Relaxed structures from a DFT study of Cr on Ru's site at the I1 stacking fault on (0001) in Ru (P63/mmc)

They can include metastable forms and reference structures, such as a clean host or a free molecule. Learned potentials proposed many of the starting structures, and made any amorphous part.

A guest at one site (CrRu131, net moment 1.2 μB), relaxed in r2SCAN:
132
Lattice="8.1128 -4.6839 0 0 9.3679 0 -1.3521 0.7807 23.4827" pbc="T T T"
Ru 6.776 -3.902 2.108
Ru 2.704 -1.562 2.108
Ru 5.416 -1.566 2.108
Cr 1.359 0.776 2.108
Ru 4.056 0.781 2.108
Ru 6.768 0.776 2.108
Ru 0.007 3.109 2.108
Ru 2.713 3.109 2.108
Ru 5.416 3.118 2.107
Ru 1.36 5.46 2.107
Ru 4.064 5.46 2.108
Ru 0.016 7.806 2.108
Ru 4.063 -2.345 4.246
Ru 6.769 -2.347 4.244
Ru 0.015 0.001 4.242
Ru 2.703 0.001 4.243
Ru 5.414 -0.004 4.246
Ru 1.359 2.329 4.242
Ru 4.061 2.337 4.244
Ru 6.767 2.339 4.246
Ru 0.008 4.679 4.246
Ru 2.71 4.68 4.246
Ru 5.416 4.679 4.246
Ru 1.359 7.024 4.244
Ru 6.768 -3.905 6.38
Ru 5.415 -1.565 6.377
Ru 1.359 0.777 6.37
Ru 4.064 0.779 6.381
Ru 6.768 0.777 6.38
Ru 0.005 3.118 6.38
Ru 2.712 3.117 6.381
Ru 5.416 3.119 6.377
Ru 1.359 5.46 6.377
Ru 4.063 5.46 6.38
Ru 0.008 7.802 6.381
Ru 2.71 7.801 6.381
Ru 4.061 -2.345 8.486
Ru 6.766 -2.345 8.483
Ru 0.004 -0.002 8.485
Ru 2.709 -0.002 8.485
Ru 5.414 -0.003 8.486
Ru 1.356 2.339 8.485
Ru 4.061 2.339 8.482
Ru 6.766 2.339 8.486
Ru 0.005 4.681 8.486
Ru 2.709 4.681 8.486
Ru 5.413 4.681 8.486
Ru 1.357 7.024 8.482
Ru 1.354 0.78 10.649
Ru 2.704 -1.561 10.657
Ru 5.408 -1.561 10.657
Ru 4.056 0.781 10.657
Ru 6.761 0.781 10.655
Ru 0 3.124 10.658
Ru 2.704 3.123 10.658
Ru 5.409 3.124 10.655
Ru 1.351 5.464 10.655
Ru 4.057 5.464 10.655
Ru 6.76 5.464 10.658
Ru 0 7.807 10.658
Ru 5.404 -3.12 12.826
Ru 1.347 -0.778 12.826
Ru 4.052 -0.778 12.826
Ru 6.756 -0.778 12.826
Ru -0.004 1.564 12.828
Ru 2.699 1.564 12.826
Ru 5.404 1.564 12.827
Ru 1.348 3.907 12.826
Ru 4.051 3.906 12.827
Ru 6.756 3.905 12.826
Ru -0.005 6.249 12.827
Ru 2.7 6.248 12.827
Ru 6.755 -3.899 14.933
Ru 2.697 -1.557 14.934
Ru 5.402 -1.557 14.933
Ru 1.345 0.785 14.932
Ru 4.049 0.785 14.934
Ru 6.754 0.784 14.933
Ru -0.007 3.125 14.933
Ru 2.697 3.126 14.934
Ru 5.402 3.126 14.933
Ru 1.345 5.468 14.933
Ru 4.05 5.469 14.933
Ru -0.006 7.811 14.934
Ru 5.402 -3.118 17.066
Ru 1.345 -0.777 17.066
Ru 4.05 -0.777 17.066
Ru 6.754 -0.777 17.066
Ru -0.006 1.565 17.072
Ru 2.697 1.566 17.066
Ru 5.402 1.565 17.067
Ru 1.346 3.907 17.065
Ru 4.049 3.907 17.066
Ru 6.755 3.907 17.065
Ru -0.007 6.25 17.066
Ru 2.698 6.249 17.067
Ru 6.753 -3.899 19.206
Ru 2.697 -1.558 19.205
Ru 5.401 -1.557 19.209
Ru 1.345 0.785 19.206
Ru 4.049 0.785 19.205
Ru 6.753 0.785 19.205
Ru -0.008 3.127 19.206
Ru 2.696 3.126 19.209
Ru 5.401 3.126 19.204
Ru 1.345 5.469 19.204
Ru 4.048 5.469 19.205
Ru -0.007 7.811 19.209
Ru 5.406 -3.12 21.332
Ru 4.054 -0.779 21.337
Ru 6.757 -0.78 21.332
Ru -0.002 1.563 21.344
Ru 2.702 1.564 21.333
Ru 5.406 1.563 21.334
Ru 1.352 3.904 21.332
Ru 4.055 3.905 21.336
Ru 6.76 3.903 21.332
Ru -0.002 6.246 21.336
Ru 2.702 6.246 21.334
Ru 1.348 8.587 21.333
Ru 2.706 -1.561 23.463
Ru 5.412 -1.563 23.465
Ru -1.342 0.784 23.467
Ru 1.346 0.784 23.467
Ru 4.057 0.779 23.463
Ru 0.002 3.112 23.467
Ru 2.704 3.12 23.465
Ru 5.411 3.123 23.463
Ru -1.349 5.463 23.463
Ru 1.353 5.463 23.463
Ru 4.059 5.463 23.463
Ru 0.002 7.808 23.465

A guest at one site (CrRu131, net moment 1.3 μB), relaxed in r2SCAN:
132
Lattice="8.1128 -4.6839 0 0 9.3679 0 -1.3521 0.7807 23.4827" pbc="T T T"
Ru 6.768 -3.907 2.108
Ru 2.711 -1.566 2.107
Ru 5.417 -1.566 2.107
Ru 1.359 0.777 2.114
Ru 4.064 0.777 2.107
Ru 6.768 0.776 2.109
Ru 0.007 3.118 2.108
Ru 2.712 3.118 2.107
Ru 5.415 3.118 2.108
Ru 1.359 5.461 2.108
Ru 4.064 5.46 2.109
Ru 0.008 7.802 2.107
Ru 4.063 -2.346 4.247
Ru 0.007 -0.004 4.248
Ru 2.711 -0.004 4.247
Ru 5.415 -0.003 4.247
Ru 1.359 2.338 4.248
Ru 6.767 2.338 4.247
Ru 0.006 4.681 4.247
Ru 2.711 4.68 4.247
Ru 5.415 4.68 4.247
Ru 6.767 -2.346 4.251
Ru 4.063 2.338 4.252
Ru 1.359 7.022 4.252
Ru 6.769 -3.906 6.378
Ru 2.71 -1.565 6.379
Ru 5.416 -1.565 6.382
Ru 1.359 0.777 6.388
Ru 4.062 0.777 6.379
Ru 6.768 0.777 6.381
Ru 0.007 3.117 6.378
Ru 2.71 3.118 6.378
Ru 5.415 3.118 6.383
Ru 1.359 5.461 6.383
Ru 4.063 5.461 6.381
Ru 0.008 7.804 6.378
Ru 4.062 -2.344 8.485
Ru 6.769 -2.347 8.492
Ru 0.01 0.001 8.495
Ru 2.703 0.001 8.493
Ru 5.413 -0.004 8.485
Ru 1.357 2.332 8.495
Ru 4.058 2.338 8.492
Ru 6.765 2.34 8.485
Ru 0.006 4.681 8.484
Ru 2.708 4.681 8.485
Ru 5.414 4.68 8.484
Ru 1.357 7.027 8.492
Ru 5.409 -1.561 10.656
Cr 1.352 0.781 10.656
Ru 4.065 0.781 10.657
Ru 6.76 0.78 10.656
Ru -0.004 3.131 10.656
Ru 2.71 3.132 10.656
Ru 5.409 3.123 10.656
Ru 1.352 5.465 10.656
Ru 4.057 5.466 10.656
Ru 6.752 5.464 10.656
Ru -0.005 7.797 10.656
Ru 2.708 7.798 10.657
Ru 5.404 -3.119 12.828
Ru 1.348 -0.771 12.818
Ru 4.048 -0.776 12.821
Ru 6.755 -0.779 12.828
Ru 0.001 1.561 12.82
Ru 2.694 1.56 12.818
Ru 5.403 1.565 12.829
Ru 1.348 3.902 12.821
Ru 4.052 3.905 12.828
Ru 6.76 3.908 12.821
Ru -0.004 6.248 12.828
Ru 2.698 6.249 12.829
Ru 6.755 -3.9 14.934
Ru 2.698 -1.556 14.935
Ru 5.402 -1.557 14.931
Ru 1.345 0.785 14.925
Ru 4.049 0.784 14.935
Ru 6.754 0.785 14.932
Ru -0.006 3.126 14.934
Ru 2.697 3.125 14.935
Ru 5.402 3.127 14.93
Ru 1.345 5.468 14.93
Ru 4.05 5.469 14.932
Ru -0.006 7.812 14.935
Ru 5.402 -3.119 17.066
Ru 1.346 -0.777 17.065
Ru 4.05 -0.777 17.062
Ru 6.755 -0.777 17.066
Ru -0.007 1.565 17.066
Ru 2.698 1.565 17.065
Ru 5.402 1.565 17.066
Ru 1.346 3.907 17.061
Ru 4.05 3.908 17.065
Ru 6.754 3.907 17.061
Ru -0.007 6.249 17.065
Ru 2.698 6.249 17.066
Ru 6.753 -3.9 19.206
Ru 2.697 -1.557 19.205
Ru 5.4 -1.557 19.205
Ru 1.345 0.785 19.199
Ru 4.049 0.785 19.205
Ru 6.753 0.785 19.204
Ru -0.007 3.127 19.206
Ru 2.697 3.127 19.206
Ru 5.402 3.127 19.205
Ru 1.345 5.468 19.205
Ru 4.049 5.469 19.204
Ru -0.008 7.811 19.206
Ru 5.406 -3.121 21.333
Ru 1.35 -0.779 21.335
Ru 4.054 -0.779 21.333
Ru 6.759 -0.779 21.333
Ru -0.002 1.562 21.334
Ru 2.702 1.562 21.335
Ru 5.406 1.562 21.334
Ru 1.35 3.904 21.333
Ru 4.054 3.904 21.333
Ru 6.759 3.904 21.333
Ru -0.002 6.247 21.333
Ru 2.702 6.247 21.334
Ru 2.706 -1.563 23.463
Ru 5.411 -1.563 23.462
Ru -1.35 0.78 23.461
Ru 1.354 0.78 23.461
Ru 4.059 0.779 23.463
Ru 0.002 3.121 23.461
Ru 2.706 3.122 23.463
Ru 5.411 3.122 23.462
Ru -1.35 5.463 23.461
Ru 1.354 5.463 23.462
Ru 4.059 5.464 23.461
Ru 0.002 7.805 23.463

A guest at one site (CrRu131, net moment 1.2 μB), relaxed in r2SCAN:
132
Lattice="8.1128 -4.6839 0 0 9.3679 0 -1.3521 0.7807 23.4827" pbc="T T T"
Ru 6.769 -3.908 2.112
Ru 2.712 -1.566 2.107
Ru 5.415 -1.566 2.107
Ru 1.359 0.776 2.11
Ru 4.063 0.777 2.112
Ru 6.768 0.777 2.107
Ru 0.007 3.118 2.11
Ru 2.712 3.119 2.11
Ru 5.416 3.118 2.107
Ru 1.36 5.459 2.112
Ru 4.064 5.461 2.107
Ru 0.007 7.802 2.107
Ru 4.062 -2.346 4.248
Ru 6.766 -2.348 4.244
Ru 0.004 -0.003 4.244
Ru 2.713 -0.004 4.245
Ru 4.064 2.336 4.245
Ru 6.767 2.339 4.248
Ru 0.008 4.682 4.244
Ru 2.709 4.682 4.244
Ru 5.415 -0.004 4.251
Ru 1.359 2.338 4.258
Ru 5.415 4.68 4.25
Ru 1.358 7.022 4.25
Ru 6.771 -3.905 6.383
Ru 2.71 -1.564 6.382
Ru 5.416 -1.565 6.381
Ru 1.358 0.786 6.384
Ru 4.06 0.779 6.382
Ru 6.768 0.776 6.381
Ru 0.015 3.114 6.383
Ru 2.703 3.115 6.384
Ru 5.414 3.119 6.382
Ru 1.359 5.457 6.383
Ru 4.062 5.46 6.381
Ru 0.007 7.804 6.381
Ru 4.061 -2.344 8.487
Ru 6.774 -2.349 8.487
Ru 0.004 0.007 8.487
Ru 2.709 0.007 8.487
Ru 5.413 -0.003 8.485
Cr 1.356 2.339 8.49
Ru 4.053 2.334 8.487
Ru 6.765 2.339 8.487
Ru 0.013 4.676 8.487
Ru 2.7 4.677 8.487
Ru 5.413 4.681 8.485
Ru 1.357 7.023 8.485
Ru 6.767 -3.901 10.654
Ru 2.699 -1.559 10.655
Ru 5.413 -1.557 10.655
Ru 1.35 0.773 10.657
Ru 4.051 0.784 10.655
Ru 6.759 0.775 10.655
Ru -0.004 3.125 10.659
Ru 2.71 3.128 10.657
Ru 5.403 3.126 10.655
Ru 1.353 5.458 10.654
Ru 4.056 5.459 10.654
Ru 0.005 7.81 10.654
Ru 1.348 -0.775 12.822
Ru 4.053 -0.777 12.826
Ru 6.759 -0.78 12.822
Ru -0.004 1.564 12.827
Ru 2.699 1.564 12.826
Ru 5.403 1.563 12.826
Ru 1.348 3.905 12.827
Ru 4.049 3.904 12.822
Ru 6.756 3.907 12.827
Ru -0.003 6.249 12.827
Ru 2.699 6.248 12.827
Ru 5.404 6.246 12.827
Ru 6.755 -3.899 14.93
Ru 2.697 -1.558 14.931
Ru 5.402 -1.558 14.93
Ru 1.346 0.786 14.934
Ru 4.049 0.785 14.931
Ru 6.754 0.784 14.93
Ru -0.007 3.127 14.935
Ru 2.697 3.126 14.934
Ru 5.402 3.127 14.931
Ru 1.346 5.467 14.93
Ru 4.051 5.469 14.93
Ru -0.006 7.81 14.93
Ru 5.402 -3.119 17.066
Ru 1.346 -0.777 17.064
Ru 4.051 -0.777 17.065
Ru 6.754 -0.777 17.065
Ru -0.007 1.565 17.065
Ru 2.699 1.564 17.066
Ru 5.402 1.565 17.065
Ru 1.345 3.908 17.065
Ru 4.05 3.907 17.064
Ru 6.754 3.907 17.065
Ru -0.006 6.249 17.066
Ru 2.698 6.249 17.065
Ru 6.753 -3.9 19.204
Ru 2.697 -1.557 19.205
Ru 5.401 -1.557 19.204
Ru 1.345 0.785 19.205
Ru 4.049 0.785 19.204
Ru 6.753 0.785 19.204
Ru -0.007 3.127 19.206
Ru 2.697 3.127 19.205
Ru 5.401 3.127 19.205
Ru 1.345 5.469 19.204
Ru 4.049 5.469 19.205
Ru -0.007 7.811 19.205
Ru 5.407 -3.121 21.334
Ru 1.35 -0.779 21.333
Ru 4.054 -0.779 21.334
Ru 6.76 -0.78 21.332
Ru -0.002 1.563 21.333
Ru 2.702 1.563 21.334
Ru 5.406 1.562 21.334
Ru 1.35 3.905 21.333
Ru 4.054 3.904 21.333
Ru 6.758 3.905 21.334
Ru -0.002 6.246 21.334
Ru 2.702 6.246 21.334
Ru 2.706 -1.563 23.462
Ru 5.411 -1.563 23.462
Ru -1.35 0.78 23.461
Ru 1.355 0.78 23.462
Ru 4.058 0.78 23.462
Ru 0.002 3.121 23.468
Ru 2.706 3.121 23.462
Ru 5.411 3.122 23.462
Ru -1.349 5.463 23.462
Ru 1.353 5.463 23.461
Ru 4.059 5.464 23.462
Ru 0.002 7.805 23.462

A guest at one site (CrRu131, net moment 0.7 μB), relaxed in r2SCAN:
132
Lattice="8.1128 -4.6839 0 0 9.3679 0 -1.3521 0.7807 23.4827" pbc="T T T"
Ru 6.768 -3.907 2.108
Ru 5.415 -1.565 2.11
Ru 1.36 0.776 2.121
Ru 4.064 0.778 2.107
Ru 6.768 0.776 2.108
Ru 0.007 3.118 2.108
Ru 2.713 3.118 2.107
Ru 5.416 3.119 2.11
Ru 1.359 5.46 2.11
Ru 4.064 5.46 2.108
Ru 0.008 7.801 2.107
Ru 2.711 7.801 2.107
Ru 4.063 -2.345 4.25
Ru 6.768 -2.346 4.249
Ru 5.414 -0.004 4.25
Ru 4.061 2.338 4.249
Ru 6.767 2.339 4.25
Ru 0.008 4.68 4.25
Ru 2.71 4.68 4.25
Ru 5.416 4.68 4.25
Ru 1.358 7.024 4.249
Ru 0.017 0.002 4.255
Ru 2.701 0.002 4.255
Ru 1.359 2.326 4.255
Ru 6.777 -3.902 6.379
Ru 2.701 -1.559 6.38
Ru 5.415 -1.565 6.379
Cr 1.358 0.777 6.397
Ru 4.053 0.782 6.38
Ru 6.767 0.777 6.381
Ru 0.007 3.107 6.379
Ru 2.711 3.107 6.379
Ru 5.415 3.119 6.379
Ru 1.359 5.461 6.379
Ru 4.063 5.461 6.381
Ru 0.017 7.809 6.379
Ru 4.061 -2.343 8.483
Ru 6.766 -2.345 8.484
Ru 0.015 0.003 8.475
Ru 2.697 0.004 8.476
Ru 5.411 -0.003 8.483
Ru 1.357 2.327 8.475
Ru 4.06 2.339 8.484
Ru 6.766 2.341 8.483
Ru 0.006 4.68 8.483
Ru 2.707 4.68 8.483
Ru 5.415 4.681 8.483
Ru 1.356 7.025 8.484
Ru 1.351 0.781 10.638
Ru 5.407 -1.56 10.653
Ru 4.059 0.78 10.66
Ru 6.76 0.782 10.656
Ru 0 3.124 10.66
Ru 2.705 3.126 10.659
Ru 5.41 3.123 10.652
Ru 1.352 5.463 10.652
Ru 4.055 5.464 10.656
Ru 6.759 5.464 10.66
Ru -0.002 7.804 10.659
Ru 2.706 7.804 10.66
Ru 5.405 -3.121 12.824
Ru 1.348 -0.775 12.826
Ru 4.052 -0.778 12.825
Ru 6.758 -0.778 12.824
Ru -0.003 1.563 12.826
Ru 2.698 1.562 12.826
Ru 5.402 1.564 12.824
Ru 1.348 3.905 12.825
Ru 4.051 3.905 12.824
Ru 6.757 3.906 12.825
Ru -0.004 6.249 12.824
Ru 2.699 6.249 12.824
Ru 6.754 -3.899 14.934
Ru 2.697 -1.558 14.933
Ru 5.402 -1.558 14.93
Ru 1.345 0.785 14.931
Ru 4.05 0.785 14.933
Ru 6.754 0.785 14.931
Ru -0.007 3.126 14.934
Ru 2.698 3.126 14.933
Ru 5.402 3.127 14.931
Ru 1.346 5.468 14.931
Ru 4.049 5.469 14.931
Ru -0.006 7.81 14.933
Ru 5.402 -3.119 17.065
Ru 1.346 -0.777 17.065
Ru 4.05 -0.777 17.065
Ru 6.754 -0.777 17.065
Ru -0.006 1.565 17.067
Ru 2.698 1.565 17.065
Ru 5.402 1.565 17.066
Ru 1.346 3.907 17.064
Ru 4.05 3.907 17.065
Ru 6.754 3.907 17.064
Ru -0.007 6.249 17.065
Ru 2.698 6.249 17.066
Ru 6.754 -3.899 19.205
Ru 2.697 -1.557 19.206
Ru 5.401 -1.557 19.205
Ru 1.345 0.785 19.203
Ru 4.049 0.785 19.206
Ru 6.753 0.785 19.205
Ru -0.007 3.126 19.205
Ru 2.697 3.127 19.206
Ru 5.401 3.127 19.204
Ru 1.345 5.469 19.204
Ru 4.049 5.469 19.205
Ru -0.007 7.811 19.206
Ru 5.407 -3.121 21.334
Ru 1.349 -0.779 21.334
Ru 4.054 -0.78 21.335
Ru 6.759 -0.78 21.334
Ru -0.002 1.562 21.339
Ru 2.702 1.563 21.334
Ru 5.406 1.562 21.335
Ru 1.35 3.904 21.334
Ru 4.054 3.905 21.335
Ru 6.759 3.905 21.334
Ru -0.002 6.247 21.335
Ru 2.702 6.247 21.335
Ru 2.706 -1.563 23.463
Ru 5.411 -1.563 23.465
Ru -1.35 0.78 23.465
Ru 1.354 0.78 23.464
Ru 4.059 0.78 23.463
Ru 0.002 3.121 23.465
Ru 2.706 3.121 23.466
Ru 5.411 3.121 23.462
Ru -1.351 5.464 23.462
Ru 1.355 5.463 23.462
Ru 4.058 5.464 23.462
Ru 0.003 7.806 23.466

A guest at one site (CrRu131, net moment 0.9 μB), relaxed in r2SCAN:
132
Lattice="8.1128 -4.6839 0 0 9.3679 0 -1.3521 0.7807 23.4827" pbc="T T T"
Ru 6.777 -3.913 2.1
Ru 2.711 -1.565 2.106
Ru 5.416 -1.567 2.106
Ru 1.351 0.772 2.101
Ru 4.063 0.777 2.106
Ru 6.769 0.777 2.106
Ru 0.008 3.117 2.105
Ru 2.712 3.117 2.106
Ru 5.417 3.119 2.105
Ru 1.358 5.461 2.106
Ru 4.065 5.461 2.106
Ru 0.007 7.812 2.101
Ru 4.063 -2.346 4.245
Ru 6.769 -2.345 4.248
Ru 0.007 -0.004 4.235
Ru 2.711 -0.005 4.248
Ru 5.415 -0.004 4.247
Ru 1.357 2.339 4.248
Ru 4.063 2.338 4.245
Ru 6.766 2.339 4.248
Ru 0.007 4.681 4.245
Ru 2.71 4.68 4.247
Ru 5.415 4.679 4.248
Ru 1.36 7.022 4.248
Ru 6.768 -3.907 6.378
Ru 2.711 -1.565 6.377
Ru 5.415 -1.565 6.379
Ru 1.358 0.776 6.378
Ru 4.064 0.777 6.379
Ru 6.767 0.777 6.379
Ru 0.007 3.118 6.377
Ru 2.711 3.119 6.379
Ru 5.416 3.119 6.377
Ru 1.359 5.46 6.379
Ru 4.063 5.461 6.379
Ru 0.007 7.803 6.378
Ru 4.061 -2.345 8.485
Ru 6.766 -2.345 8.486
Ru 0.004 -0.003 8.482
Ru 2.709 -0.003 8.485
Ru 5.413 -0.003 8.485
Ru 1.356 2.34 8.486
Ru 4.062 2.339 8.485
Ru 6.765 2.34 8.486
Ru 0.005 4.681 8.485
Ru 2.709 4.681 8.485
Ru 5.414 4.681 8.486
Ru 1.357 7.023 8.485
Ru 6.762 -3.904 10.658
Ru 2.704 -1.561 10.657
Ru 5.408 -1.561 10.656
Ru 1.352 0.781 10.657
Ru 4.057 0.781 10.657
Ru 6.76 0.781 10.656
Ru 0.001 3.123 10.656
Ru 2.704 3.123 10.656
Ru 5.409 3.122 10.656
Ru 1.352 5.465 10.657
Ru 4.056 5.465 10.656
Ru 0 7.806 10.657
Ru 5.405 -3.121 12.826
Ru 1.347 -0.778 12.827
Ru 4.052 -0.778 12.827
Ru 6.756 -0.778 12.827
Ru -0.005 1.564 12.826
Ru 2.699 1.564 12.827
Ru 5.404 1.564 12.827
Ru 1.347 3.906 12.827
Ru 4.052 3.906 12.827
Ru 6.756 3.906 12.826
Ru -0.004 6.248 12.827
Ru 2.7 6.248 12.827
Ru 6.754 -3.9 14.938
Ru 2.697 -1.557 14.934
Ru 5.402 -1.558 14.933
Ru 1.345 0.784 14.934
Ru 4.05 0.784 14.934
Ru 6.754 0.784 14.934
Ru -0.007 3.126 14.934
Ru 2.698 3.127 14.934
Ru 5.402 3.127 14.934
Ru 1.346 5.468 14.934
Ru 4.05 5.468 14.933
Ru -0.006 7.811 14.934
Ru 5.402 -3.119 17.068
Ru 1.345 -0.776 17.069
Ru 4.05 -0.776 17.066
Ru 6.754 -0.778 17.069
Ru -0.006 1.565 17.068
Ru 2.698 1.565 17.066
Ru 5.402 1.565 17.066
Ru 1.346 3.908 17.066
Ru 4.051 3.908 17.069
Ru 6.755 3.907 17.068
Ru -0.006 6.249 17.066
Ru 2.697 6.249 17.066
Ru 6.753 -3.899 19.216
Ru 2.697 -1.557 19.208
Ru 5.402 -1.555 19.204
Ru 1.345 0.783 19.204
Ru 4.049 0.785 19.205
Ru 6.753 0.785 19.208
Ru -0.008 3.128 19.204
Ru 2.697 3.127 19.208
Ru 5.4 3.127 19.204
Ru 1.344 5.469 19.205
Ru 4.048 5.467 19.204
Ru -0.006 7.811 19.204
Ru 5.416 -3.127 21.34
Ru 1.348 -0.778 21.337
Ru 4.054 -0.78 21.336
Ru 6.759 -0.781 21.337
Ru -0.012 1.558 21.341
Ru 2.701 1.563 21.336
Ru 5.407 1.563 21.335
Ru 1.35 3.903 21.335
Ru 4.056 3.905 21.337
Ru 6.758 3.915 21.341
Ru -0.004 6.247 21.336
Ru 2.703 6.247 21.336
Ru 2.707 -1.563 23.461
Ru 5.419 -1.567 23.461
Cr -1.35 0.779 23.466
Ru 1.345 0.774 23.462
Ru 4.059 0.779 23.462
Ru -0.007 3.116 23.462
Ru 2.706 3.121 23.461
Ru 5.41 3.132 23.462
Ru -1.35 5.464 23.461
Ru 1.354 5.463 23.462
Ru 4.067 5.458 23.461
Ru 0.002 7.816 23.462
